Relaxed structures from a DFT study of these cases:
- bis(2,4-dimethylpentadienyl)ruthenium adsorbed on a full inhibitor layer of bis(dimethylamino)dimethylsilane (bound by SiMe2(NMe2)2 → SiC6H17N2* + ½ H2; 1.9 per nm²) on bare Ru(0001)
- the reaction Ru(dmpd)2 → C14H21Ru* + H* (by C-H scission; Ru(dmpd)2 = bis(2,4-dimethylpentadienyl)ruthenium) at a full inhibitor layer of bis(dimethylamino)dimethylsilane (bound by SiMe2(NMe2)2 → SiC6H17N2* + ½ H2; 1.9 per nm²) on bare Ru(0001)
- the reaction [C6H17N2Si]* + Ru(dmpd)2 → dmpd* + [C6H17N2Si]Ru(dmpd)* (Ru(dmpd)2 = bis(2,4-dimethylpentadienyl)ruthenium) at a full inhibitor layer of bis(dimethylamino)dimethylsilane (bound by SiMe2(NMe2)2 → SiC6H17N2* + ½ H2; 1.9 per nm²) on bare Ru(0001)
- bis(2,4-dimethylpentadienyl)ruthenium adsorbed on a full inhibitor layer of bis(dimethylamino)dimethylsilane (bound by SiMe2(NMe2)2 → SiC6H17N2* + ½ H2; 1.9 per nm²), less one molecule per cell, on bare Ru(0001)
- the reaction Ru(dmpd)2 → C14H21Ru* + H* (by C-H scission; Ru(dmpd)2 = bis(2,4-dimethylpentadienyl)ruthenium) at a full inhibitor layer of bis(dimethylamino)dimethylsilane (bound by SiMe2(NMe2)2 → SiC6H17N2* + ½ H2; 1.9 per nm²), less one molecule per cell, on bare Ru(0001)

They can include metastable forms and reference structures, such as a clean host or a free molecule. Learned potentials proposed many of the starting structures, and made any amorphous part.

A slab (C18H51N6Ru100Si3), relaxed in r2SCAN+rVV10 with the first 50 atoms held:
178
Lattice="13.485 0 0 -6.7425 11.6784 0 0 0 25" pbc="T T F"
Ru 0 1.557 6
Ru 2.697 1.557 6
Ru 5.394 1.557 6
Ru 8.091 1.557 6
Ru 10.788 1.557 6
Ru -1.349 3.893 6
Ru 1.348 3.893 6
Ru 4.045 3.893 6
Ru 6.742 3.893 6
Ru 9.439 3.893 6
Ru -2.697 6.229 6
Ru 0 6.229 6
Ru 2.697 6.229 6
Ru 5.394 6.229 6
Ru 8.091 6.229 6
Ru -4.046 8.564 6
Ru -1.349 8.564 6
Ru 1.348 8.564 6
Ru 4.045 8.564 6
Ru 6.742 8.564 6
Ru -5.394 10.9 6
Ru -2.697 10.9 6
Ru 0 10.9 6
Ru 2.697 10.9 6
Ru 5.394 10.9 6
Ru 1.348 0.779 8.126
Ru 4.045 0.779 8.126
Ru 6.742 0.779 8.126
Ru 9.439 0.779 8.126
Ru 12.136 0.779 8.126
Ru 0 3.114 8.126
Ru 2.697 3.114 8.126
Ru 5.394 3.114 8.126
Ru 8.091 3.114 8.126
Ru 10.788 3.114 8.126
Ru -1.349 5.45 8.126
Ru 1.348 5.45 8.126
Ru 4.045 5.45 8.126
Ru 6.742 5.45 8.126
Ru 9.439 5.45 8.126
Ru -2.697 7.786 8.126
Ru 0 7.786 8.126
Ru 2.697 7.786 8.126
Ru 5.394 7.786 8.126
Ru 8.091 7.786 8.126
Ru -4.046 10.121 8.126
Ru -1.349 10.121 8.126
Ru 1.348 10.121 8.126
Ru 4.045 10.121 8.126
Ru 6.742 10.121 8.126
Ru 2.697 1.559 10.249
Ru 1.344 3.888 10.25
Ru -0.004 6.225 10.248
Ru -4.046 8.566 10.241
Ru -1.352 8.564 10.24
Ru 1.351 8.567 10.241
Ru 6.747 8.568 10.245
Ru -5.394 10.902 10.249
Ru -2.701 10.903 10.248
Ru 0.012 10.888 10.228
Ru 2.694 10.893 10.241
Ru 5.391 10.905 10.248
Ru -0.01 1.558 10.269
Ru 5.4 1.562 10.267
Ru 8.088 1.555 10.251
Ru 10.801 1.562 10.256
Ru -1.347 3.88 10.255
Ru 4.059 3.89 10.268
Ru 6.732 3.911 10.277
Ru 9.446 3.892 10.258
Ru -2.7 6.228 10.255
Ru 2.703 6.221 10.256
Ru 5.399 6.22 10.253
Ru 8.088 6.231 10.259
Ru 4.042 8.57 10.252
Ru 1.385 0.749 12.284
Ru 6.757 0.737 12.299
Ru 4.001 0.782 12.287
Ru 9.427 0.776 12.27
Ru 2.703 3.083 12.276
Ru 8.099 3.12 12.276
Ru -1.36 5.489 12.283
Ru 1.337 5.48 12.272
Ru 4.009 5.453 12.344
Ru 9.451 5.479 12.288
Ru -0.013 7.743 12.277
Ru -2.699 7.776 12.3
Ru 2.674 7.804 12.287
Ru 5.382 7.827 12.279
Ru 8.144 7.83 12.281
Ru -4.059 10.13 12.305
Ru -1.349 10.114 12.308
Ru 4.018 10.087 12.275
Ru 6.759 10.114 12.284
Ru 12.124 0.732 12.381
Ru 0.02 3.119 12.377
Ru 5.406 3.102 12.391
Ru 10.753 3.135 12.364
Ru 6.767 5.521 12.388
Ru 1.32 10.101 12.376
H -1.068 10.364 14.137
C 0.07 10.599 14.081
H 6.852 0.013 14.338
H 7.768 3.374 14.413
H 5.274 7.532 14.408
C 10.571 3.228 14.519
C 3.78 5.434 14.49
N 11.934 0.611 14.641
H 9.787 0.673 14.556
H 6.989 8.016 14.636
N 0.014 3.155 14.659
N 5.695 3.151 14.677
N 6.678 5.924 14.681
H 3.758 10.731 14.686
H 7.255 1.732 14.839
H 2.083 3.16 14.804
H 2.971 4.778 14.817
H -0.935 5.06 14.783
H 0.827 5.102 14.785
H 1.408 7.496 14.789
H 4.92 1.208 14.93
H 1.397 1.554 14.864
H 9.651 2.77 14.892
H 10.575 4.266 14.868
H 3.531 6.423 14.882
C 6.215 7.306 14.945
H 5.963 10.355 14.879
C 10.598 0.094 15.021
C 7.072 2.787 15.031
H 8.638 6.606 15.008
H -6.303 11.611 15.003
Si 11.998 2.325 15.181
H 3.756 2.496 15.193
C 1.25 2.578 15.202
C -0.044 4.549 15.154
Si 5.341 4.836 15.19
H 8.459 4.875 15.235
H 2.714 8.611 15.156
C 6.158 11.362 15.269
C 4.787 2.207 15.361
C 7.973 5.828 15.397
H -1.854 7.176 15.529
C 1.752 8.235 15.521
H -2.874 9.405 15.468
Si 0.53 9.633 15.648
H 6.009 7.466 16.015
H 10.451 0.119 16.107
H 7.302 2.995 16.086
N -0.953 8.951 16.245
H -2.004 10.779 16.159
H 1.275 2.628 16.301
H -0.033 4.577 16.253
H -0.292 6.964 16.34
C -2.189 9.71 16.277
H 4.986 2.172 16.44
C -1.218 7.534 16.358
H 6.04 11.348 16.361
H 7.834 5.985 16.475
H 1.909 7.731 16.48
H 6.438 0.484 16.583
N 1.256 10.774 16.76
C 12.059 2.267 17.067
C 5.351 4.82 17.078
H -2.707 9.567 17.235
C 7.159 0.135 17.321
H -1.736 7.308 17.302
H 2.944 9.643 17.311
H 4.451 4.323 17.446
H 11.178 1.748 17.454
H -0.546 1.772 17.483
H -1.461 3.28 17.475
H 6.213 4.328 17.535
H 5.319 5.843 17.462
H 7.765 0.997 17.632
C 2.21 10.316 17.753
H 2.753 11.175 18.168
H -0.149 11.469 18.203
H 1.733 9.797 18.601

A slab (C26H56N4Ru101Si2), relaxed in r2SCAN+rVV10 with the first 50 atoms held:
189
Lattice="13.485 0 0 -6.7425 11.6784 0 0 0 27.5" pbc="T T F"
Ru 0 1.557 6
Ru 2.697 1.557 6
Ru 5.394 1.557 6
Ru 8.091 1.557 6
Ru 10.788 1.557 6
Ru -1.349 3.893 6
Ru 1.348 3.893 6
Ru 4.045 3.893 6
Ru 6.742 3.893 6
Ru 9.439 3.893 6
Ru -2.697 6.229 6
Ru 0 6.229 6
Ru 2.697 6.229 6
Ru 5.394 6.229 6
Ru 8.091 6.229 6
Ru -4.046 8.564 6
Ru -1.349 8.564 6
Ru 1.348 8.564 6
Ru 4.045 8.564 6
Ru 6.742 8.564 6
Ru -5.394 10.9 6
Ru -2.697 10.9 6
Ru 0 10.9 6
Ru 2.697 10.9 6
Ru 5.394 10.9 6
Ru 1.348 0.779 8.126
Ru 4.045 0.779 8.126
Ru 6.742 0.779 8.126
Ru 9.439 0.779 8.126
Ru 12.136 0.779 8.126
Ru 0 3.114 8.126
Ru 2.697 3.114 8.126
Ru 5.394 3.114 8.126
Ru 8.091 3.114 8.126
Ru 10.788 3.114 8.126
Ru -1.349 5.45 8.126
Ru 1.348 5.45 8.126
Ru 4.045 5.45 8.126
Ru 6.742 5.45 8.126
Ru 9.439 5.45 8.126
Ru -2.697 7.786 8.126
Ru 0 7.786 8.126
Ru 2.697 7.786 8.126
Ru 5.394 7.786 8.126
Ru 8.091 7.786 8.126
Ru -4.046 10.121 8.126
Ru -1.349 10.121 8.126
Ru 1.348 10.121 8.126
Ru 4.045 10.121 8.126
Ru 6.742 10.121 8.126
Ru 8.082 1.557 10.236
Ru -2.705 6.23 10.246
Ru -0.004 6.227 10.239
Ru 2.697 6.225 10.238
Ru 5.402 6.224 10.239
Ru -2.698 10.906 10.22
Ru -0.008 10.896 10.233
Ru 2.7 10.896 10.245
Ru -0.018 1.555 10.276
Ru 2.69 1.558 10.252
Ru 5.387 1.561 10.251
Ru 10.795 1.558 10.252
Ru -1.343 3.871 10.267
Ru 1.337 3.885 10.258
Ru 4.062 3.891 10.257
Ru 6.731 3.91 10.277
Ru 9.445 3.893 10.259
Ru 8.08 6.23 10.278
Ru -4.03 8.577 10.263
Ru -1.35 8.571 10.255
Ru 1.347 8.555 10.252
Ru 4.037 8.563 10.258
Ru 6.745 8.562 10.253
Ru -5.381 10.9 10.265
Ru 5.39 10.901 10.262
Ru 1.368 0.759 12.291
Ru 4.021 0.75 12.281
Ru 6.722 0.751 12.256
Ru 9.398 0.779 12.263
Ru 2.714 3.094 12.274
Ru 8.093 3.122 12.273
Ru 10.753 3.141 12.348
Ru -1.337 5.439 12.269
Ru 4.003 5.433 12.302
Ru 9.41 5.436 12.281
Ru 1.324 5.469 12.262
Ru 0.015 7.81 12.309
Ru 2.704 7.788 12.287
Ru 5.373 7.812 12.29
Ru 8.13 7.801 12.292
Ru 1.328 10.109 12.314
Ru 4.03 10.073 12.273
Ru 6.721 10.132 12.28
Ru -1.352 10.159 12.3
Ru 12.084 0.73 12.389
Ru 0.01 3.097 12.396
Ru 5.409 3.072 12.378
Ru 6.732 5.494 12.402
Ru -2.632 7.767 12.358
Ru -4.069 10.121 12.398
H -3.364 6.938 14.08
H 1.406 7.584 14.288
H 8.581 8.201 14.306
C -4.759 9.308 14.294
H 9.519 0.939 14.354
C 3.585 5.031 14.355
H 7.732 3.326 14.473
C 10.553 3.368 14.491
H 2.98 4.12 14.496
H -1.826 6.098 14.529
H 4.889 7.27 14.479
H 7.753 9.754 14.539
H 1.423 10.251 14.46
H 0.053 11.471 14.498
H 1.017 1.083 14.551
C -2.338 7.065 14.555
Ru -1.03 8.853 14.625
H 3.304 10.915 14.621
N 11.623 0.627 14.686
N -0.021 2.901 14.702
N 5.662 3.025 14.662
N 6.452 5.834 14.745
H 6.529 7.948 14.672
H 4.961 1.053 14.826
H 7.253 1.655 14.845
H 10.658 4.401 14.838
H 3.016 5.841 14.812
C 0.374 10.457 14.757
C 10.208 0.277 14.917
H 2.008 2.484 14.914
H 9.592 3.02 14.876
H 1.074 4.682 14.931
C 5.851 7.165 15.009
H 5.382 10.297 15.004
H 2.772 0.166 15.082
C 1.053 2.012 15.129
H 3.747 2.284 15.135
C 7.039 2.703 15.054
C 0.625 7.599 15.1
Si 11.851 2.324 15.204
Si 5.169 4.662 15.169
H -0.659 4.837 15.211
H 8.341 4.965 15.224
H 0.277 6.57 15.15
C 4.787 2.027 15.296
C -3.797 9.725 15.327
H 6.706 11.421 15.302
C 0.202 4.195 15.365
H 8.246 6.701 15.434
C 5.641 11.277 15.422
C 7.693 5.77 15.553
C -2.308 7.672 15.867
C -4.063 11.099 15.873
H 9.926 0.373 15.977
H 7.218 2.891 16.125
H 5.662 7.322 16.082
C -2.888 8.963 16.06
C 0.035 10.024 16.106
H 1.004 1.78 16.203
H -5.084 11.152 16.266
H 4.983 1.958 16.373
H 0.364 4.07 16.446
H 3.267 7.114 16.392
C 1.316 7.999 16.364
H 5.388 11.286 16.491
H -1.467 11.53 16.473
H 7.469 5.652 16.621
H -3.39 11.357 16.688
C 0.993 9.196 16.849
H -1.004 6.265 16.868
C 2.349 7.118 16.988
H -2.598 9.421 17
C -0.66 11.028 16.99
C 11.84 2.316 17.091
C 5.048 4.628 17.052
H 2.017 6.076 17.05
C -1.858 6.908 17.08
H 6.802 0.115 17.317
H 4.124 4.122 17.344
H 10.942 1.81 17.457
H -1.692 3.342 17.464
H 4.992 5.639 17.463
H -2.67 6.273 17.455
H -0.787 1.829 17.561
H 5.875 4.117 17.552
H 1.423 9.586 17.773
H -1.567 7.591 17.88
H -1.061 10.562 17.895
H 2.607 7.462 17.992

A slab (C26H56N4Ru101Si2), relaxed in r2SCAN+rVV10 with the first 50 atoms held:
189
Lattice="13.485 0 0 -6.7425 11.6784 0 0 0 27.5" pbc="T T F"
Ru 0 1.557 6
Ru 2.697 1.557 6
Ru 5.394 1.557 6
Ru 8.091 1.557 6
Ru 10.788 1.557 6
Ru -1.349 3.893 6
Ru 1.348 3.893 6
Ru 4.045 3.893 6
Ru 6.742 3.893 6
Ru 9.439 3.893 6
Ru -2.697 6.229 6
Ru 0 6.229 6
Ru 2.697 6.229 6
Ru 5.394 6.229 6
Ru 8.091 6.229 6
Ru -4.046 8.564 6
Ru -1.349 8.564 6
Ru 1.348 8.564 6
Ru 4.045 8.564 6
Ru 6.742 8.564 6
Ru -5.394 10.9 6
Ru -2.697 10.9 6
Ru 0 10.9 6
Ru 2.697 10.9 6
Ru 5.394 10.9 6
Ru 1.348 0.779 8.126
Ru 4.045 0.779 8.126
Ru 6.742 0.779 8.126
Ru 9.439 0.779 8.126
Ru 12.136 0.779 8.126
Ru 0 3.114 8.126
Ru 2.697 3.114 8.126
Ru 5.394 3.114 8.126
Ru 8.091 3.114 8.126
Ru 10.788 3.114 8.126
Ru -1.349 5.45 8.126
Ru 1.348 5.45 8.126
Ru 4.045 5.45 8.126
Ru 6.742 5.45 8.126
Ru 9.439 5.45 8.126
Ru -2.697 7.786 8.126
Ru 0 7.786 8.126
Ru 2.697 7.786 8.126
Ru 5.394 7.786 8.126
Ru 8.091 7.786 8.126
Ru -4.046 10.121 8.126
Ru -1.349 10.121 8.126
Ru 1.348 10.121 8.126
Ru 4.045 10.121 8.126
Ru 6.742 10.121 8.126
Ru 5.386 1.555 10.244
Ru 8.088 1.564 10.237
Ru 4.06 3.888 10.243
Ru -2.697 6.243 10.232
Ru 2.695 6.227 10.233
Ru 5.407 6.225 10.229
Ru -1.346 8.575 10.245
Ru 1.35 8.553 10.248
Ru 6.733 8.565 10.243
Ru -2.703 10.901 10.237
Ru -0.001 10.9 10.22
Ru 2.703 10.894 10.244
Ru 2.689 1.547 10.26
Ru -0.012 1.557 10.288
Ru 10.802 1.557 10.253
Ru -1.341 3.875 10.276
Ru 1.332 3.884 10.269
Ru 6.73 3.902 10.284
Ru 9.445 3.89 10.267
Ru -0.005 6.228 10.268
Ru 8.076 6.211 10.265
Ru -4.028 8.576 10.256
Ru 4.039 8.564 10.251
Ru -5.387 10.903 10.252
Ru 5.398 10.906 10.267
Ru 4.027 0.748 12.289
Ru 6.752 0.745 12.256
Ru 1.369 0.769 12.298
Ru 9.392 0.765 12.259
Ru 2.716 3.111 12.289
Ru 8.089 3.114 12.278
Ru 4.003 5.432 12.277
Ru -1.366 5.451 12.288
Ru 1.339 5.464 12.271
Ru 9.427 5.459 12.292
Ru 2.704 7.808 12.278
Ru 5.346 7.793 12.279
Ru 8.072 7.797 12.271
Ru 1.355 10.129 12.276
Ru 4.035 10.072 12.27
Ru 6.752 10.115 12.296
Ru -1.303 10.166 12.284
Ru 12.086 0.725 12.404
Ru 5.409 3.047 12.367
Ru -0.004 3.084 12.411
Ru 10.741 3.119 12.351
Ru 6.702 5.478 12.395
Ru -2.69 7.754 12.365
Ru 0.036 7.798 12.358
Ru -4.002 10.074 12.502
C -5.212 9.194 14.041
C -2.842 6.631 14.133
C 3.377 4.805 14.206
H -2.037 5.847 14.218
H 9.67 6 14.154
H 1.033 7.763 14.173
H 8.142 8.066 14.168
H 2.879 3.803 14.28
H 9.489 0.715 14.438
H 7.342 9.683 14.382
C 10.413 3.208 14.483
H 4.592 7.127 14.516
Ru -1.381 8.989 14.538
H 1.216 1.358 14.606
N 5.53 2.933 14.647
H 7.588 3.328 14.6
N 11.619 0.556 14.716
H 2.689 5.502 14.691
H 6.187 7.89 14.662
H 3.379 10.744 14.661
H 4.92 0.923 14.755
H 7.173 1.628 14.836
H 9.47 2.754 14.798
N -0.13 2.93 14.789
N 6.219 5.773 14.801
H -0.172 6.643 14.85
C -4.034 9.644 14.797
H 2.114 0.005 14.889
H 3.615 2.074 14.942
H 10.401 4.224 14.877
C 0.185 7.668 14.942
H 1.021 10.252 14.934
C 10.235 0.108 14.979
H 0.8 4.796 15.002
C 5.557 7.079 15.037
H -0.318 11.474 14.956
C 6.896 2.649 15.106
Si 4.949 4.549 15.118
H 5.494 10.276 15.102
C 4.652 1.888 15.201
Si 11.757 2.26 15.231
H -0.949 4.817 15.209
C -0.018 10.462 15.204
C 0.98 2.143 15.322
H 6.771 11.485 15.278
H 1.857 2.778 15.428
C -0.047 4.255 15.419
C -2.748 7.402 15.398
H 8.064 4.924 15.46
C 5.724 11.285 15.457
H 7.97 6.674 15.552
C -3.222 8.722 15.588
C -4.224 10.933 15.553
C 7.402 5.752 15.691
H -3.276 11.302 15.928
H 9.986 0.169 16.05
H 2.824 7.136 16.113
H 5.386 7.26 16.109
H 6.997 2.769 16.196
H 0.766 1.708 16.308
H 4.758 1.826 16.292
C 0.823 7.859 16.285
C -0.531 9.867 16.41
H -4.896 10.791 16.412
H 0.074 4.177 16.508
H 5.52 11.329 16.536
H -1.372 6.229 16.614
H -3.168 9.045 16.625
H 7.108 5.701 16.747
H 1.702 5.917 16.694
C -2.38 6.643 16.651
C 1.942 6.983 16.745
H -3.074 5.805 16.806
C 4.679 4.522 16.984
C 0.352 8.869 17.021
H -1.769 11.561 16.974
C 11.671 2.281 17.118
H 3.788 3.934 17.216
H 4.499 5.528 17.37
C -1.288 10.694 17.415
H 10.772 1.754 17.451
H 11.57 3.313 17.463
H 5.512 4.096 17.549
H -2.424 7.286 17.531
H -0.966 1.838 17.645
H 2.225 7.22 17.773
H 0.691 9.029 18.046
H -2.046 10.122 17.961
H -0.582 11.069 18.168

A slab (C12H34N4Ru100Si2), relaxed in r2SCAN+rVV10 with the first 50 atoms held:
152
Lattice="13.485 0 0 -6.7425 11.6784 0 0 0 25" pbc="T T F"
Ru 0 1.557 6
Ru 2.697 1.557 6
Ru 5.394 1.557 6
Ru 8.091 1.557 6
Ru 10.788 1.557 6
Ru -1.349 3.893 6
Ru 1.348 3.893 6
Ru 4.045 3.893 6
Ru 6.742 3.893 6
Ru 9.439 3.893 6
Ru -2.697 6.229 6
Ru 0 6.229 6
Ru 2.697 6.229 6
Ru 5.394 6.229 6
Ru 8.091 6.229 6
Ru -4.046 8.564 6
Ru -1.349 8.564 6
Ru 1.348 8.564 6
Ru 4.045 8.564 6
Ru 6.742 8.564 6
Ru -5.394 10.9 6
Ru -2.697 10.9 6
Ru 0 10.9 6
Ru 2.697 10.9 6
Ru 5.394 10.9 6
Ru 1.348 0.779 8.126
Ru 4.045 0.779 8.126
Ru 6.742 0.779 8.126
Ru 9.439 0.779 8.126
Ru 12.136 0.779 8.126
Ru 0 3.114 8.126
Ru 2.697 3.114 8.126
Ru 5.394 3.114 8.126
Ru 8.091 3.114 8.126
Ru 10.788 3.114 8.126
Ru -1.349 5.45 8.126
Ru 1.348 5.45 8.126
Ru 4.045 5.45 8.126
Ru 6.742 5.45 8.126
Ru 9.439 5.45 8.126
Ru -2.697 7.786 8.126
Ru 0 7.786 8.126
Ru 2.697 7.786 8.126
Ru 5.394 7.786 8.126
Ru 8.091 7.786 8.126
Ru -4.046 10.121 8.126
Ru -1.349 10.121 8.126
Ru 1.348 10.121 8.126
Ru 4.045 10.121 8.126
Ru 6.742 10.121 8.126
Ru 2.69 1.557 10.249
Ru 8.087 1.556 10.238
Ru -4.043 8.566 10.25
Ru -1.348 8.57 10.241
Ru 1.347 8.564 10.249
Ru 6.746 8.569 10.247
Ru -5.395 10.904 10.241
Ru 2.695 10.899 10.245
Ru 5.394 10.904 10.247
Ru -0.01 1.562 10.274
Ru 5.394 1.56 10.251
Ru 10.801 1.559 10.252
Ru -1.342 3.885 10.254
Ru 1.343 3.887 10.257
Ru 4.056 3.891 10.26
Ru 6.73 3.901 10.276
Ru 9.446 3.893 10.25
Ru -2.697 6.229 10.256
Ru -0.004 6.231 10.254
Ru 2.702 6.225 10.254
Ru 5.399 6.22 10.251
Ru 8.088 6.228 10.258
Ru 4.041 8.567 10.255
Ru -2.694 10.902 10.252
Ru -0.004 10.898 10.251
Ru 6.756 0.735 12.286
Ru 1.389 0.766 12.288
Ru 4.032 0.751 12.293
Ru 9.402 0.756 12.267
Ru 2.683 3.089 12.276
Ru 8.103 3.115 12.27
Ru 10.743 3.117 12.344
Ru -1.362 5.487 12.291
Ru 1.34 5.485 12.277
Ru 4.013 5.46 12.339
Ru 9.45 5.478 12.288
Ru -2.691 7.792 12.304
Ru -0.002 7.792 12.299
Ru 2.662 7.804 12.296
Ru 5.385 7.822 12.278
Ru 8.136 7.823 12.283
Ru -4.048 10.128 12.303
Ru -1.35 10.118 12.303
Ru 1.343 10.119 12.306
Ru 4.026 10.089 12.286
Ru 6.761 10.101 12.282
Ru 12.128 0.731 12.38
Ru 0.015 3.129 12.407
Ru 5.398 3.082 12.379
Ru 6.767 5.491 12.383
C 10.431 3.043 14.474
C 3.799 5.487 14.479
H 5.487 7.52 14.498
N 12.065 0.569 14.644
H 7.613 2.806 14.617
N 5.51 3.025 14.646
H -1.311 5.061 14.62
N -0.147 3.268 14.72
N 6.707 5.759 14.66
H 7.24 7.803 14.692
H 4.123 10.502 14.705
H 0.672 0.19 14.794
H 9.941 0.329 14.774
H 4.477 1.197 14.824
H 6.71 1.307 14.83
H 9.552 2.464 14.774
H 2.913 4.934 14.798
H 0.435 5.298 14.807
H 6.388 10.445 14.823
H 3.451 2.63 14.861
H 10.309 4.05 14.882
H 8.762 6.117 14.919
H 3.657 6.508 14.855
C 6.402 7.167 15
H 1.431 1.905 15.096
C 6.743 2.368 15.108
C -0.41 4.673 15.113
C 4.117 11.523 15.116
C 4.398 2.225 15.201
Si 11.915 2.279 15.181
H 1.843 3.61 15.223
H 8.287 4.44 15.189
Si 5.31 4.744 15.166
C 6.47 11.483 15.174
C 7.986 5.468 15.342
C 1.075 2.872 15.439
H 6.255 7.292 16.083
H 6.862 2.442 16.199
H -0.538 4.77 16.2
H 4.108 11.451 16.212
H 4.431 2.2 16.299
H 6.476 11.478 16.273
H 7.907 5.667 16.419
H 0.918 2.856 16.526
C 11.876 2.223 17.067
C 5.339 4.712 17.052
H 10.911 1.827 17.392
H 4.422 4.252 17.427
H 5.356 5.731 17.444
H -0.83 1.616 17.533
H -1.532 3.231 17.482
H 6.184 4.177 17.492

A slab (C12H34N4Ru100Si2), relaxed in r2SCAN+rVV10 with the first 50 atoms held:
152
Lattice="13.485 0 0 -6.7425 11.6784 0 0 0 25" pbc="T T F"
Ru 0 1.557 6
Ru 2.697 1.557 6
Ru 5.394 1.557 6
Ru 8.091 1.557 6
Ru 10.788 1.557 6
Ru -1.349 3.893 6
Ru 1.348 3.893 6
Ru 4.045 3.893 6
Ru 6.742 3.893 6
Ru 9.439 3.893 6
Ru -2.697 6.229 6
Ru 0 6.229 6
Ru 2.697 6.229 6
Ru 5.394 6.229 6
Ru 8.091 6.229 6
Ru -4.046 8.564 6
Ru -1.349 8.564 6
Ru 1.348 8.564 6
Ru 4.045 8.564 6
Ru 6.742 8.564 6
Ru -5.394 10.9 6
Ru -2.697 10.9 6
Ru 0 10.9 6
Ru 2.697 10.9 6
Ru 5.394 10.9 6
Ru 1.348 0.779 8.126
Ru 4.045 0.779 8.126
Ru 6.742 0.779 8.126
Ru 9.439 0.779 8.126
Ru 12.136 0.779 8.126
Ru 0 3.114 8.126
Ru 2.697 3.114 8.126
Ru 5.394 3.114 8.126
Ru 8.091 3.114 8.126
Ru 10.788 3.114 8.126
Ru -1.349 5.45 8.126
Ru 1.348 5.45 8.126
Ru 4.045 5.45 8.126
Ru 6.742 5.45 8.126
Ru 9.439 5.45 8.126
Ru -2.697 7.786 8.126
Ru 0 7.786 8.126
Ru 2.697 7.786 8.126
Ru 5.394 7.786 8.126
Ru 8.091 7.786 8.126
Ru -4.046 10.121 8.126
Ru -1.349 10.121 8.126
Ru 1.348 10.121 8.126
Ru 4.045 10.121 8.126
Ru 6.742 10.121 8.126
Ru 2.697 1.553 10.247
Ru 8.09 1.561 10.25
Ru -1.362 3.886 10.222
Ru 1.356 3.892 10.242
Ru 9.435 3.889 10.241
Ru 5.398 6.221 10.248
Ru -1.346 8.569 10.242
Ru 6.747 8.568 10.247
Ru -5.396 10.899 10.242
Ru 2.698 10.903 10.249
Ru -0.009 1.551 10.258
Ru 5.396 1.559 10.255
Ru 10.793 1.553 10.261
Ru 4.057 3.891 10.253
Ru 6.735 3.895 10.272
Ru -2.697 6.227 10.263
Ru -0.01 6.228 10.266
Ru 2.703 6.227 10.252
Ru 8.087 6.225 10.255
Ru -4.044 8.562 10.254
Ru 1.345 8.565 10.257
Ru 4.042 8.569 10.255
Ru -2.692 10.9 10.252
Ru -0.001 10.899 10.254
Ru 5.394 10.906 10.254
Ru 4.039 0.737 12.286
Ru 1.381 0.767 12.286
Ru 6.763 0.75 12.296
Ru 9.409 0.78 12.296
Ru 0.005 3.137 12.299
Ru 2.671 3.099 12.269
Ru 8.133 3.095 12.283
Ru -1.364 5.45 12.326
Ru 1.345 5.483 12.288
Ru 4.007 5.469 12.337
Ru 9.442 5.469 12.289
Ru -2.693 7.796 12.302
Ru -0.001 7.793 12.303
Ru 2.666 7.807 12.298
Ru 5.388 7.824 12.272
Ru 8.128 7.81 12.287
Ru -4.046 10.114 12.3
Ru -1.347 10.117 12.307
Ru 1.354 10.126 12.308
Ru 4.032 10.103 12.298
Ru 6.762 10.092 12.283
Ru 12.147 0.738 12.403
Ru 5.383 3.082 12.38
Ru 10.803 3.115 12.361
Ru 6.754 5.471 12.378
H -0.268 3.379 14.129
C -1.422 3.566 14.066
H -1.504 4.592 14.492
C 3.747 5.576 14.472
N 5.231 3.014 14.647
N 6.714 5.627 14.639
N 12.303 0.717 14.704
H 0.829 1.418 14.745
H 3.917 1.359 14.736
H 3.092 2.931 14.658
H 5.661 7.49 14.659
H 7.432 7.615 14.725
H -6.095 11.33 14.722
H 2.828 5.076 14.804
H 3.67 6.612 14.821
H 6.181 1.151 14.897
H 9.271 1.681 14.926
H 7.274 2.528 14.93
H 8.228 4.161 14.86
H 8.789 5.826 14.907
H 5.313 10.312 14.904
H 3.8 11.225 14.952
C 0.231 0.581 15.127
C 3.954 2.401 15.081
C 6.568 7.037 15.076
C 6.296 2.185 15.248
Si 5.221 4.747 15.155
C 7.983 5.154 15.227
Si 11.622 2.292 15.344
C 4.843 11.23 15.272
C 9.845 2 15.802
H 0.375 4.022 15.937
H 0.318 0.559 16.221
H 3.867 2.401 16.177
H 9.419 2.933 16.174
H 6.528 7.109 16.172
H 6.235 2.19 16.345
H 7.941 5.154 16.325
H 4.892 11.233 16.371
H 9.723 1.243 16.578
N -1.05 2.733 16.812
C 0.194 3.478 16.864
H 1.061 2.822 17.049
C 5.262 4.729 17.04
H 4.375 4.218 17.424
H 5.218 5.75 17.426
H 6.137 4.245 17.478
H 0.162 4.214 17.676
H 11.217 1.558 18.063
C 12.168 2.088 18.083
H -0.531 1.364 18.352
H -1.363 2.829 18.89
